Relaxed structures from a DFT study of these cases:
- N on O's site near the interface of amorphous HfO2 on amorphous InGaZn4O7
- N on O's site with added H near the interface of amorphous HfO2 on amorphous InGaZn4O7

They can include metastable forms and reference structures, such as a clean host or a free molecule. Learned potentials proposed many of the starting structures, and made any amorphous part.

A periodic cell (Ga11Hf40In11NO156Zn44, charge -1), relaxed in r2SCAN:
263
Lattice="11 0 0 0 11 0 0 0 26.5684" pbc="T T T"
O 4.378 8.602 0.138
O 10.936 7.101 0.55
O 2.94 6.464 0.666
In 1.448 2.505 0.844
O 6.763 8.955 0.91
O 9.707 9.482 0.866
Zn 7.334 7.096 1.114
Zn 0.145 10.77 1.054
O 6.168 5.537 1.315
Zn 5.898 1.78 1.42
O 1.272 4.467 1.48
Zn 2.857 8.355 1.461
O 1.858 9.954 1.469
O 5.162 10.968 1.51
In 7.982 10.497 1.584
O 10.846 1.562 2.021
Zn 4.423 6.011 1.972
Zn 3.319 0.056 2.14
Zn 10.161 7.917 2.176
O 7.794 1.432 2.309
O 2.618 1.855 2.467
Zn 5.53 9.135 2.509
O 5.391 3.231 2.564
O 8.89 4.12 2.674
Zn 6.914 4.357 2.702
Ga 9.29 2.356 2.776
O 8.419 7.253 2.775
O 4.234 7.792 2.877
Zn 1.469 5.174 3.223
O 3.452 5.412 3.608
O 0.116 6.518 3.633
O 7.044 9.952 3.569
Zn 0.982 1.847 3.71
In 3.735 3.208 3.734
O 10.264 9.184 3.893
O 4 10.581 3.986
In 9.036 5.716 4.118
Zn 5.796 0.248 4.369
O 1.721 3.526 4.439
O 9.964 1.883 4.509
Zn 8.216 8.717 4.476
O 7.081 4.887 4.619
Ga 3.616 7.034 4.619
O 2.198 8.361 4.559
Ga 0.411 7.964 4.75
Zn 10.158 10.947 4.714
O 5.035 2.065 5.022
O 1.283 0.305 5.072
Ga 2.754 10.037 5.156
Zn 6.372 3.368 5.489
O 8.284 7.206 5.66
O 5.065 7.387 5.696
O 10.052 4.965 5.84
Zn 1.05 4.698 5.926
Zn 9.571 3.076 6.108
Zn 6.532 6.146 6.109
O 8.885 10.391 6.071
O 2.396 6.104 6.238
O 6.025 10.855 6.362
Ga 1.194 1.366 6.625
O 0.099 7.945 6.552
O 7.779 2.429 6.715
Zn 5.379 8.993 6.732
Zn 4.691 1.306 6.763
Ga 7.7 0.514 6.931
O 0.47 3.009 6.914
O 5.343 4.498 6.873
O 3.335 9.517 6.86
In 9.469 6.587 7.323
Zn 10.207 9.579 7.336
O 2.863 1.144 7.376
Zn 3.703 5.292 7.477
Zn 1.979 7.658 7.553
O 0.095 0.311 7.662
O 7.62 5.54 7.933
O 6.362 8.355 8.328
In 6.584 3.674 8.433
Ga 2.693 10.478 8.445
O 5.244 2.03 8.487
O 7.726 0.299 8.741
Zn 0.609 3.871 8.745
O 10.739 5.609 8.671
O 9.393 8.421 8.706
O 3.497 6.909 8.814
O 1.466 9.127 8.785
O 2.595 4.151 8.866
Zn 3.328 2.379 9.21
Ga 0.246 0.908 9.413
Zn 4.646 8.366 9.425
In 6.769 6.476 9.604
O 4.214 10.264 9.579
Zn 5.751 0.602 9.668
O 10.594 2.546 9.748
O 2.053 0.799 9.808
In 7.714 9.373 9.789
O 5.359 4.914 10.01
In 10.937 8.93 10.255
Zn 8.33 1.406 10.403
O 7.383 3.153 10.418
In 3.296 5.532 10.429
O 10.127 10.856 10.364
Ga 10.384 5.858 10.459
O 8.461 6.175 10.824
O 6.054 8.025 10.835
O 4.133 2.066 11.016
O 0.638 7.148 10.952
O 6.934 0.011 11.088
Zn 5.601 3.382 11.368
O 8.944 8.87 11.488
In 3.339 10.983 11.517
Zn 8.545 4.29 11.636
N 10.485 4.543 11.737
Zn 10.809 2.678 11.758
O 1.609 9.813 11.927
O 2.423 4.559 12.051
O 3.716 6.931 12.067
Zn 2.049 7.952 12.147
Zn 9.425 10.62 12.229
O 9.107 1.569 12.29
Zn 2.773 2.65 12.389
Zn 8.321 7.351 12.5
Ga 5.178 7.963 12.545
O 4.73 9.756 12.589
Zn 6.399 10.791 12.931
O 1.039 1.804 12.973
Zn 0.496 5.446 13.076
O 5.165 3.998 13.179
O 3.729 0.958 13.45
O 6.548 7.038 13.402
O 8.175 4.11 13.594
Zn 3.492 5.115 13.61
Zn 1.047 10.869 13.666
O 6.555 1.607 13.79
Ga 8.285 2.276 13.829
O 1.367 7.102 13.758
O 9.503 6.696 13.926
O 10.209 9.977 13.878
Zn 6.494 5.101 13.962
Zn 10.735 8.13 14.318
O 7.151 9.595 14.293
O 2.962 3.212 14.412
Zn 4.08 10.27 14.59
Hf 4.819 2.242 14.673
O 10.935 4.273 14.739
O 4.508 8.216 14.728
O 2.177 9.74 14.878
Hf 1.142 2.691 14.977
O 9.293 1.534 15.186
Hf 9.266 5.258 15.346
O 3.111 5.767 15.427
Hf 2.565 7.72 15.392
Hf 8.735 10.341 15.363
Hf 6.5 7.853 15.515
O 0.964 0.869 15.626
O 7.237 5.904 15.621
O 4.763 0.684 16.016
O 5.104 3.764 16.049
O 0.631 7.945 16.147
O 8.447 8.365 16.128
O 8.181 3.779 16.269
O 7.529 0.457 16.563
O 10.236 10.007 16.621
O 1.848 3.299 16.825
Hf 1.296 10.271 16.858
O 5.352 6.547 17.028
O 5.857 9.088 17.016
Hf 3.388 4.631 17.102
O 9.789 6.032 17.145
Hf 8.723 2.073 17.218
O 2.882 8.75 17.18
Hf 6.584 4.716 17.38
Hf 10.073 8.037 17.45
Hf 5.83 0.054 17.665
O 1.933 0.673 18.098
O 10.244 3.51 18.078
Hf 4.444 7.907 18.187
O 10.131 1.025 18.304
O 7.225 2.833 18.34
O 2.953 6.201 18.327
Hf 0.901 2.289 18.511
O 4.867 4.25 18.508
O 0.313 9.374 18.642
O 7.661 5.806 18.766
O 8.74 8.642 18.928
O 7.463 0.246 19.029
O 4.702 9.863 18.968
O 5.067 1.471 19.214
Hf 9.552 5.101 19.188
O 2.291 3.768 19.256
O 0.276 6.824 19.343
Hf 9.338 10.59 19.565
O 5.608 7.4 19.834
Hf 4.168 3.207 20.089
Hf 1.831 5.649 20.09
Hf 7.186 1.963 20.313
Hf 7.638 7.656 20.29
O 8.627 3.619 20.386
Hf 1.043 8.741 20.369
O 0.609 1.97 20.52
O 2.734 7.551 20.624
O 2.372 10.283 20.57
Hf 4.332 10.945 20.561
O 10.924 4.65 20.746
O 8.962 1.099 20.851
O 8.964 6.384 20.947
O 5.878 3.388 21.116
O 10.856 10.316 21.054
O 3.312 1.641 21.195
O 3.57 4.994 21.199
O 8.326 9.494 21.296
O 6.138 0.496 21.439
Hf 9.993 2.721 21.566
Hf 4.668 7.345 21.669
Hf 1.561 0.689 21.84
O 4.69 9.413 21.894
O 10.935 7.964 22.069
O 6.689 7.953 22.16
O 1.389 5.919 22.321
Hf 10.206 5.871 22.471
O 7.841 2.509 22.679
O 5.728 5.855 22.653
Hf 6.577 10.009 22.71
Hf 9.862 9.844 22.845
O 10.82 1.129 22.949
O 1.726 3.244 22.962
Hf 6.528 4.04 22.975
O 1.624 9.704 23.016
Hf 2.948 4.667 23.148
O 10.288 3.914 23.207
O 8.262 5.461 23.446
O 3.551 7.257 23.369
Hf 1.521 7.693 23.463
O 4.611 3.458 23.633
O 8.262 10.861 23.565
O 2.335 0.978 23.792
O 8.816 8.242 23.784
Hf 7.089 7.05 24.096
O 5.708 0.575 24.239
Hf 0.528 2.449 24.483
O 10.945 6.699 24.482
O 6.039 8.867 24.505
Hf 7.744 1.487 24.654
O 10.759 9.653 24.738
Hf 4.045 1.863 24.853
Zn 9.125 4.12 24.902
O 2.448 5.652 24.872
O 7.166 3.557 24.98
Hf 1.821 10.411 25.013
O 9.53 2.076 25.111
O 5.578 6.094 25.261
O 2.127 8.389 25.288
Hf 3.892 7.145 25.48
O 2.382 2.892 25.59
Hf 9.831 8.078 25.642
O 10.973 4.087 25.745
O 3.647 0.005 25.765
O 8.17 6.978 25.912
O 0.797 0.864 26.053
Hf 5.548 10.166 26.061
O 7.275 0.373 26.319
Zn 5.892 4.382 26.273
O 5.091 2.586 26.376
Hf 1.077 5.628 26.409

A periodic cell (Ga11Hf40In11NO156Zn44, net moment 1 μB), relaxed in r2SCAN:
263
Lattice="11 0 0 0 11 0 0 0 26.5684" pbc="T T T"
O 4.386 8.604 0.137
O 10.943 7.105 0.55
O 2.946 6.466 0.658
In 1.453 2.506 0.845
O 6.77 8.96 0.909
O 9.71 9.485 0.868
Zn 7.335 7.099 1.109
Zn 0.147 10.774 1.05
O 6.169 5.541 1.313
Zn 5.896 1.785 1.425
Zn 2.854 8.358 1.443
O 1.279 4.47 1.476
O 1.858 9.957 1.47
O 5.163 10.97 1.519
In 7.985 10.504 1.582
O 10.847 1.562 2.026
Zn 4.42 6.011 1.966
Zn 3.318 0.055 2.144
Zn 10.16 7.92 2.172
O 7.793 1.434 2.314
O 2.615 1.854 2.474
Zn 5.533 9.134 2.496
O 5.393 3.235 2.576
O 8.894 4.122 2.675
Zn 6.919 4.36 2.693
Ga 9.291 2.357 2.776
O 8.418 7.253 2.78
O 4.231 7.799 2.871
Zn 1.464 5.176 3.217
O 3.445 5.418 3.609
O 0.11 6.512 3.647
O 7.04 9.951 3.572
Zn 0.979 1.839 3.715
In 3.727 3.211 3.732
O 10.252 9.18 3.9
O 3.982 10.589 4.002
In 9.039 5.711 4.119
Zn 5.785 0.239 4.366
O 1.712 3.525 4.442
O 9.955 1.884 4.518
Zn 8.205 8.692 4.45
O 7.086 4.882 4.618
Ga 3.615 7.05 4.597
O 2.187 8.361 4.569
Zn 10.136 10.944 4.715
Ga 0.398 7.964 4.758
O 5.024 2.063 5.025
O 1.26 0.301 5.099
Ga 2.735 10.039 5.164
Zn 6.361 3.364 5.466
O 8.267 7.202 5.668
O 5.047 7.383 5.704
Zn 1.043 4.699 5.912
O 10.044 4.971 5.861
Zn 9.559 3.078 6.106
Zn 6.524 6.147 6.09
O 8.894 10.395 6.099
O 2.375 6.103 6.258
O 6.011 10.85 6.368
Ga 1.169 1.369 6.642
O 0.084 7.95 6.564
O 7.766 2.426 6.728
Zn 5.368 8.989 6.73
Zn 4.669 1.3 6.756
Ga 7.689 0.506 6.93
O 0.458 3.02 6.935
O 5.35 4.513 6.867
O 3.311 9.506 6.873
In 9.463 6.592 7.324
O 2.844 1.142 7.387
Zn 10.212 9.59 7.367
Zn 3.709 5.31 7.464
Zn 1.984 7.673 7.538
O 0.06 0.355 7.716
O 7.632 5.528 7.971
O 6.347 8.341 8.334
In 6.583 3.654 8.402
O 5.226 2.023 8.486
Ga 2.674 10.477 8.451
O 7.692 0.271 8.742
Zn 0.653 3.926 8.719
O 10.686 5.603 8.735
O 9.399 8.413 8.74
O 3.489 6.913 8.829
O 1.44 9.129 8.786
O 2.62 4.162 8.869
Zn 3.32 2.372 9.203
Zn 4.636 8.364 9.437
Ga 0.249 0.967 9.456
Zn 5.738 0.558 9.618
In 6.737 6.463 9.602
O 4.197 10.255 9.582
O 2.052 0.787 9.823
In 7.697 9.344 9.788
O 10.732 2.647 9.864
O 5.357 4.892 10.021
In 10.953 8.985 10.288
Zn 8.258 1.325 10.433
O 7.363 3.096 10.386
In 3.307 5.524 10.433
O 10.103 10.919 10.392
Ga 10.291 5.955 10.48
O 6.046 8.002 10.848
O 8.419 6.13 10.886
O 4.088 2.09 11.028
O 0.568 7.166 11.02
O 6.885 10.976 11.088
Zn 5.575 3.355 11.358
O 8.939 8.869 11.483
In 3.334 10.985 11.521
Zn 8.45 4.231 11.562
Zn 10.706 2.608 11.843
N 10.445 4.547 11.763
O 1.587 9.806 11.912
O 2.337 4.58 12.053
O 3.71 6.902 12.081
Zn 2.057 7.959 12.162
O 9.051 1.556 12.31
Zn 9.41 10.603 12.258
Zn 2.738 2.653 12.385
Zn 8.299 7.393 12.543
Ga 5.165 7.952 12.57
O 4.711 9.743 12.586
Zn 6.381 10.78 12.945
O 1.016 1.809 12.979
Zn 0.618 5.418 13.08
O 5.159 4.008 13.163
O 6.547 7.029 13.409
O 3.704 0.941 13.453
O 8.197 4.099 13.509
Zn 3.506 5.113 13.608
Zn 1.049 10.856 13.688
O 6.534 1.613 13.788
O 1.396 7.1 13.765
Ga 8.261 2.273 13.876
Zn 6.508 5.088 13.942
O 9.538 6.658 13.875
O 10.219 9.951 13.88
Zn 10.75 8.101 14.329
O 7.174 9.581 14.273
O 2.947 3.21 14.381
Zn 4.075 10.259 14.595
Hf 4.798 2.234 14.676
O 10.947 4.268 14.68
O 4.521 8.203 14.715
O 2.182 9.712 14.872
Hf 1.141 2.682 14.992
O 9.322 1.516 15.176
Hf 9.283 5.254 15.339
O 3.115 5.749 15.427
Hf 2.584 7.706 15.415
Hf 8.75 10.311 15.372
Hf 6.51 7.835 15.524
O 0.985 0.845 15.608
O 7.258 5.88 15.596
O 4.759 0.679 16.011
O 5.094 3.755 16.038
O 8.47 8.333 16.112
O 8.191 3.738 16.196
O 0.648 7.919 16.152
O 7.537 0.451 16.537
O 10.255 9.982 16.625
O 1.85 3.293 16.813
Hf 1.316 10.265 16.868
O 5.379 6.559 17.01
O 5.875 9.094 17.006
Hf 3.388 4.629 17.118
O 9.808 6.013 17.119
Hf 8.735 2.058 17.214
O 2.906 8.764 17.181
Hf 6.598 4.7 17.363
Hf 10.106 8.016 17.47
Hf 5.843 0.061 17.659
O 1.944 0.682 18.091
O 10.247 3.502 18.054
Hf 4.471 7.912 18.189
O 10.152 1.017 18.293
O 7.243 2.849 18.316
O 2.971 6.22 18.315
Hf 0.905 2.29 18.516
O 4.885 4.259 18.498
O 0.343 9.369 18.645
O 7.679 5.789 18.729
O 8.751 8.649 18.917
O 7.487 0.272 19.003
O 4.725 9.87 18.964
O 5.086 1.481 19.204
O 2.306 3.789 19.225
Hf 9.559 5.095 19.18
O 0.267 6.815 19.304
Hf 9.351 10.592 19.565
O 5.629 7.406 19.831
Hf 4.181 3.22 20.087
Hf 1.831 5.659 20.085
Hf 7.198 1.973 20.308
Hf 7.654 7.678 20.299
O 8.641 3.617 20.372
Hf 1.065 8.763 20.381
O 0.62 1.982 20.517
O 2.742 7.555 20.618
O 2.386 10.299 20.569
Hf 4.347 10.958 20.555
O 10.934 4.655 20.738
O 8.972 1.105 20.845
O 8.966 6.383 20.934
O 5.891 3.4 21.107
O 10.867 10.33 21.052
O 3.325 1.657 21.183
O 3.568 4.991 21.191
O 8.339 9.5 21.285
O 6.154 0.504 21.429
Hf 9.999 2.726 21.57
Hf 4.679 7.357 21.669
Hf 1.574 0.706 21.844
O 4.699 9.427 21.887
O 10.943 7.968 22.061
O 6.698 7.969 22.163
O 1.395 5.923 22.312
Hf 10.208 5.879 22.468
O 5.736 5.865 22.644
O 7.852 2.521 22.669
Hf 6.579 10.024 22.717
Hf 9.876 9.854 22.848
O 10.829 1.137 22.947
O 1.728 3.237 22.954
Hf 6.535 4.05 22.972
O 1.623 9.708 23.009
Hf 2.948 4.665 23.141
O 10.294 3.926 23.204
O 8.268 5.471 23.441
O 3.559 7.27 23.363
Hf 1.528 7.695 23.462
O 4.616 3.464 23.628
O 8.272 10.871 23.558
O 2.352 0.979 23.789
O 8.826 8.252 23.782
Hf 7.098 7.06 24.096
O 5.716 0.578 24.231
Hf 0.532 2.456 24.486
O 10.95 6.705 24.478
O 6.042 8.874 24.506
Hf 7.75 1.494 24.653
O 10.767 9.664 24.74
Hf 4.053 1.871 24.854
Zn 9.13 4.129 24.899
O 2.451 5.662 24.86
O 7.172 3.563 24.973
Hf 1.829 10.416 25.01
O 9.536 2.082 25.108
O 5.587 6.099 25.255
O 2.135 8.396 25.285
Hf 3.902 7.15 25.473
O 2.388 2.9 25.587
Hf 9.839 8.085 25.642
O 10.977 4.093 25.742
O 3.655 0.013 25.767
O 8.178 6.986 25.911
O 0.805 0.871 26.053
Hf 5.552 10.171 26.062
O 7.278 0.38 26.318
Zn 5.899 4.388 26.268
O 5.1 2.591 26.378
Hf 1.084 5.633 26.404

A periodic cell (Ga11Hf40In11NO156Zn44, charge +1), relaxed in r2SCAN:
263
Lattice="11 0 0 0 11 0 0 0 26.5684" pbc="T T T"
O 4.398 8.635 0.066
O 2.946 6.486 0.618
O 10.943 7.139 0.572
In 1.434 2.575 0.824
O 6.771 8.987 0.891
O 9.692 9.516 0.889
Zn 0.096 10.84 1.019
Zn 7.31 7.125 1.106
O 6.149 5.563 1.327
Zn 2.808 8.416 1.281
O 1.848 10.034 1.328
Zn 5.887 1.814 1.39
O 5.158 0.003 1.489
O 1.281 4.53 1.466
In 7.967 10.538 1.581
Zn 4.383 6.032 1.913
O 10.819 1.611 2.013
Zn 3.3 0.117 2.062
Zn 10.124 7.946 2.17
O 7.751 1.464 2.338
O 2.58 1.9 2.462
Zn 5.516 9.209 2.451
O 5.354 3.229 2.582
O 8.861 4.147 2.672
Zn 6.885 4.341 2.672
O 4.182 7.886 2.738
Ga 9.262 2.382 2.761
O 8.388 7.275 2.808
Zn 1.443 5.219 3.208
O 3.422 5.506 3.616
O 7.021 9.977 3.567
Zn 0.951 1.89 3.699
In 3.693 3.252 3.73
O 0.082 6.529 3.671
O 10.227 9.206 3.891
O 3.969 10.663 3.933
In 9.017 5.717 4.111
Zn 5.769 0.324 4.32
O 1.678 3.58 4.432
Ga 3.617 7.217 4.409
Zn 8.182 8.706 4.445
O 9.923 1.904 4.502
O 7.03 4.873 4.592
O 2.157 8.415 4.617
Zn 10.12 10.972 4.688
Ga 0.365 7.996 4.753
O 1.247 0.352 5.084
O 4.962 2.196 5.115
Ga 2.733 10.126 5.117
Zn 6.34 3.428 5.591
O 4.969 7.521 5.582
O 8.172 7.196 5.699
Zn 6.398 6.28 5.779
Zn 0.952 4.685 5.916
O 9.957 4.967 5.874
Zn 9.521 3.064 6.089
O 8.91 10.424 6.096
O 6.037 10.927 6.288
O 2.238 6.021 6.464
O 10.948 7.936 6.529
Ga 1.159 1.355 6.66
Zn 5.331 9.095 6.663
Zn 4.625 1.253 6.775
O 7.76 2.436 6.78
O 3.427 9.795 6.803
Ga 7.687 0.501 6.936
O 0.386 2.979 6.916
O 5.547 4.823 7.083
In 9.378 6.544 7.369
Zn 10.148 9.585 7.383
O 2.813 1.277 7.465
Zn 3.683 5.266 7.47
Zn 1.586 7.405 7.65
O 0.151 0.263 7.762
O 6.314 8.389 8.196
O 7.918 5.387 8.445
Ga 2.66 10.467 8.422
O 5.298 1.984 8.491
In 6.734 3.551 8.515
O 0.035 5.705 8.546
O 7.724 0.151 8.731
Zn 0.76 3.84 8.655
O 9.465 8.348 8.76
O 1.558 8.986 8.759
O 2.691 4.127 8.899
O 3.949 6.772 8.946
In 6.182 6.374 9.014
Zn 3.392 2.322 9.227
Ga 0.272 0.946 9.493
Zn 4.662 8.495 9.475
Zn 5.852 0.476 9.588
O 4.224 10.309 9.556
In 7.755 9.142 9.804
O 2.052 0.673 9.854
O 10.798 2.651 9.859
O 5.418 4.682 10.104
Ga 10.865 5.857 10.334
In 0.082 8.959 10.341
O 7.391 2.875 10.448
O 10.125 10.865 10.401
Zn 8.334 1.142 10.458
In 3.417 5.413 10.517
O 6.229 7.773 10.676
O 0.978 7.161 10.876
O 4.066 2.015 11.074
O 6.971 10.797 11.097
O 9.178 5.753 11.341
Zn 5.591 3.211 11.449
O 9.095 8.711 11.488
In 3.372 10.927 11.545
Zn 8.323 4.051 11.599
Zn 10.677 2.696 11.838
N 10.476 4.748 11.772
O 1.623 9.748 11.94
O 2.302 4.539 12.057
O 3.85 6.78 12.149
Zn 2.254 7.936 12.237
O 9.101 1.532 12.333
Zn 9.412 10.525 12.261
Zn 2.701 2.631 12.359
Ga 5.366 7.823 12.375
O 4.774 9.558 12.422
Zn 8.503 7.292 12.644
O 0.992 1.818 12.943
Zn 6.334 10.712 12.955
O 5.18 3.962 13.21
Zn 0.444 5.558 13.284
O 6.672 6.999 13.383
O 3.812 0.767 13.489
O 8.21 4.044 13.538
Zn 3.495 5.066 13.606
Zn 1.068 10.837 13.705
O 6.55 1.563 13.766
O 1.454 7.144 13.8
Ga 8.283 2.218 13.913
O 10.225 9.955 13.889
Zn 6.532 5.056 13.974
O 9.681 6.659 14.052
O 2.974 3.096 14.347
O 7.196 9.562 14.287
Zn 10.853 8.18 14.452
Hf 4.822 2.191 14.702
O 10.923 4.225 14.724
Zn 4.087 10.191 14.687
O 4.548 8.235 14.829
O 2.163 9.651 14.906
Hf 1.147 2.648 14.981
O 9.349 1.5 15.227
O 3.115 5.693 15.416
Hf 8.762 10.297 15.398
Hf 9.29 5.214 15.458
Hf 2.63 7.665 15.496
Hf 6.523 7.84 15.549
O 1.04 0.815 15.584
O 7.277 5.875 15.614
O 4.766 0.668 16.07
O 5.096 3.718 16.064
O 8.166 3.706 16.24
O 0.707 7.833 16.249
O 8.483 8.336 16.156
O 7.528 0.444 16.528
O 10.323 9.936 16.58
O 1.843 3.283 16.79
Hf 1.361 10.266 16.904
O 5.382 6.556 17.019
Hf 3.387 4.604 17.13
O 5.93 9.083 17.063
O 9.813 6.006 17.206
O 2.94 8.809 17.231
Hf 8.71 2.023 17.28
Hf 6.588 4.703 17.398
Hf 10.131 8.027 17.509
Hf 5.861 0.061 17.694
O 1.981 0.708 18.096
O 10.231 3.488 18.089
Hf 4.5 7.922 18.213
O 10.191 0.993 18.27
O 2.965 6.234 18.275
O 7.256 2.902 18.383
Hf 0.917 2.301 18.512
O 4.885 4.275 18.517
O 0.337 9.421 18.674
O 7.666 5.815 18.765
O 8.763 8.686 18.932
O 7.555 0.359 18.979
O 4.763 9.873 19.003
O 5.1 1.488 19.223
O 2.325 3.805 19.192
Hf 9.538 5.082 19.217
O 0.317 6.891 19.348
Hf 9.395 10.611 19.594
O 5.644 7.405 19.845
Hf 4.188 3.219 20.097
Hf 1.856 5.683 20.066
Hf 7.668 7.683 20.289
Hf 7.221 2.002 20.358
O 8.65 3.652 20.434
Hf 1.082 8.763 20.392
O 0.652 1.985 20.512
O 2.784 7.564 20.599
O 2.411 10.304 20.605
Hf 4.366 10.972 20.58
O 10.963 4.672 20.729
O 9.014 1.143 20.854
O 9.001 6.41 20.931
O 5.892 3.432 21.114
O 10.896 10.344 21.076
O 3.346 1.668 21.214
O 3.554 4.979 21.197
O 8.36 9.531 21.297
O 6.186 0.512 21.429
Hf 10.059 2.748 21.572
Hf 4.696 7.388 21.68
Hf 1.594 0.717 21.868
O 4.737 9.444 21.902
O 10.961 7.991 22.086
O 6.734 7.969 22.152
O 1.405 5.949 22.314
Hf 10.222 5.904 22.472
O 7.818 2.523 22.675
O 5.723 5.895 22.667
Hf 6.637 10.022 22.697
O 1.696 3.216 22.908
Hf 9.912 9.882 22.875
O 10.83 1.153 22.951
Hf 6.527 4.077 22.978
Hf 2.913 4.642 23.126
O 1.609 9.733 23.061
O 10.297 3.953 23.211
O 8.275 5.494 23.433
O 3.57 7.361 23.37
Hf 1.536 7.712 23.488
O 4.607 3.485 23.621
O 8.294 10.89 23.573
O 2.345 0.995 23.82
O 8.849 8.27 23.792
Hf 7.122 7.08 24.099
O 5.721 0.611 24.241
Hf 0.523 2.472 24.489
O 10.951 6.72 24.504
O 6.092 8.904 24.487
Hf 7.75 1.522 24.638
Hf 4.05 1.895 24.849
O 2.445 5.702 24.817
O 10.756 9.712 24.79
Zn 9.13 4.156 24.904
O 7.173 3.594 24.976
O 9.534 2.115 25.109
Hf 1.829 10.437 25.065
O 5.611 6.123 25.265
O 2.105 8.4 25.328
Hf 3.923 7.159 25.435
O 2.386 2.956 25.559
Hf 9.839 8.113 25.656
O 3.665 0.05 25.778
O 10.979 4.117 25.754
O 8.185 7.004 25.926
Hf 5.57 10.207 26.021
O 0.797 0.933 26.054
O 7.278 0.426 26.325
Zn 5.899 4.415 26.262
O 5.081 2.638 26.377
Hf 1.078 5.68 26.373
